Relaxed crystal structures

Ag3ScI6 (P31m), relaxed in r2SCAN:
{"group": "P31m", "cell": {"a": 7.598, "c": 7.571}, "sites": [["Sc", "1a", 0, 0, 0], ["Ag", "3c", 0.7697, 0, 0.4628], ["I", "3c", 0.3268, 0, 0.2322], ["I", "3c", 0.6779, 0, 0.8077]]}

Li3ScI6 (P31m), relaxed in r2SCAN:
{"group": "P31m", "cell": {"a": 7.586, "c": 7.213}, "sites": [["Sc", "1a", 0, 0, 0], ["Li", "3c", 0.6671, 0, 0.4429], ["I", "3c", 0.3158, 0, 0.2782], ["I", "3c", 0.6774, 0, 0.818]]}

Cs2AgScI6 (I4/m), relaxed in r2SCAN:
{"group": "I4/m", "cell": {"a": 8.303, "c": 12.056}, "sites": [["Sc", "2a", 0, 0, 0], ["Ag", "2b", 0, 0, 0.5], ["Cs", "4d", 0, 0.5, 0.25], ["I", "4e", 0, 0, 0.2411], ["I", "8h", 0.2164, 0.2742, 0]]}

ScAlTe3 (Cmc21), relaxed in r2SCAN:
{"group": "Cmc2_1", "cell": {"a": 4.166, "b": 22.603, "c": 6.934}, "sites": [["Sc", "4a", 0, 0.1682, 0.259], ["Al", "4a", 0, 0.6212, 0.8448], ["Te", "4a", 0, 0.0653, -0.0059], ["Te", "4a", 0, 0.6096, 0.4736], ["Te", "4a", 0, 0.7256, 0.0174]]}

ScGaTe3 (Cmc21), relaxed in r2SCAN:
{"group": "Cmc2_1", "cell": {"a": 4.163, "b": 22.521, "c": 6.916}, "sites": [["Sc", "4a", 0, 0.1684, 0.259], ["Ga", "4a", 0, 0.621, 0.8426], ["Te", "4a", 0, 0.0648, -0.0044], ["Te", "4a", 0, 0.6079, 0.4707], ["Te", "4a", 0, 0.7261, 0.0176]]}

ScGaTe3 (Pnma), relaxed in r2SCAN:
{"group": "Pnma", "cell": {"a": 11.319, "b": 4.154, "c": 13.862}, "sites": [["Sc", "4c", 0.105, 0.25, 0.1183], ["Ga", "4c", 0.2693, 0.25, 0.7929], ["Te", "4c", 0.0803, 0.25, 0.9028], ["Te", "4c", 0.0916, 0.25, 0.3307], ["Te", "4c", 0.2165, 0.25, 0.6097]]}

ScGaTe2Se (Pnma), relaxed in r2SCAN:
{"group": "Pnma", "cell": {"a": 10.839, "b": 4.083, "c": 13.299}, "sites": [["Sc", "4c", 0.0953, 0.25, 0.1088], ["Ga", "4c", 0.2629, 0.25, 0.7959], ["Se", "4c", 0.0762, 0.25, 0.9015], ["Te", "4c", 0.0913, 0.25, 0.3339], ["Te", "4c", 0.2132, 0.25, 0.605]]}

ScInTe3 (Pnma), relaxed in r2SCAN:
{"group": "Pnma", "cell": {"a": 11.598, "b": 4.292, "c": 14.222}, "sites": [["Sc", "4c", 0.1053, 0.25, 0.115], ["In", "4c", 0.2697, 0.25, 0.7933], ["Te", "4c", 0.0732, 0.25, 0.9058], ["Te", "4c", 0.0779, 0.25, 0.3222], ["Te", "4c", 0.2246, 0.25, 0.6005]]}

Sc2GaAlTe6 (Pmn21), relaxed in r2SCAN:
{"group": "Pmn2_1", "cell": {"a": 4.155, "b": 11.366, "c": 13.87}, "sites": [["Sc", "2a", 0, 0.854, 0.1183], ["Sc", "2a", 0, 0.3527, 0.3834], ["Ga", "2a", 0, 0.0204, 0.7933], ["Al", "2a", 0, 0.5202, 0.7075], ["Te", "2a", 0, 0.8317, 0.9029], ["Te", "2a", 0, 0.3314, 0.5986], ["Te", "2a", 0, 0.8413, 0.331], ["Te", "2a", 0, 0.3422, 0.1705], ["Te", "2a", 0, 0.9685, 0.6101], ["Te", "2a", 0, 0.4691, 0.8902]]}

Sc2GaAlTe6 (P21/m), relaxed in r2SCAN:
{"group": "P2_1/m", "cell": {"a": 11.369, "b": 4.154, "c": 13.874, "beta": 89.84}, "sites": [["Sc", "2e", 0.1034, 0.25, 0.1173], ["Sc", "2e", 0.6034, 0.25, 0.3827], ["Ga", "2e", 0.2704, 0.25, 0.7926], ["Al", "2e", 0.77, 0.25, 0.7071], ["Te", "2e", 0.0813, 0.25, 0.9024], ["Te", "2e", 0.5818, 0.25, 0.5983], ["Te", "2e", 0.0923, 0.25, 0.3303], ["Te", "2e", 0.5914, 0.25, 0.1701], ["Te", "2e", 0.219, 0.25, 0.6096], ["Te", "2e", 0.7186, 0.25, 0.8899]]}

Sc2GaAlTe6 (Cm), relaxed in r2SCAN:
{"group": "Cm", "cell": {"a": 18.351, "b": 4.219, "c": 8.27, "beta": 102.14}, "sites": [["Ga", "2a", 0.0905, 0, 0.7946], ["Al", "2a", 0.919, 0, 0.1854], ["Sc", "2a", 0.3436, 0, 0.6694], ["Sc", "2a", 0.6659, 0, 0.311], ["Te", "2a", 0.1809, 0, 0.0828], ["Te", "2a", 0.8299, 0, 0.896], ["Te", "2a", 0.5046, 0, 0.227], ["Te", "2a", 0.5055, 0, 0.7235], ["Te", "2a", 0.8338, 0, 0.4114], ["Te", "2a", 0.1771, 0, 0.5667]]}
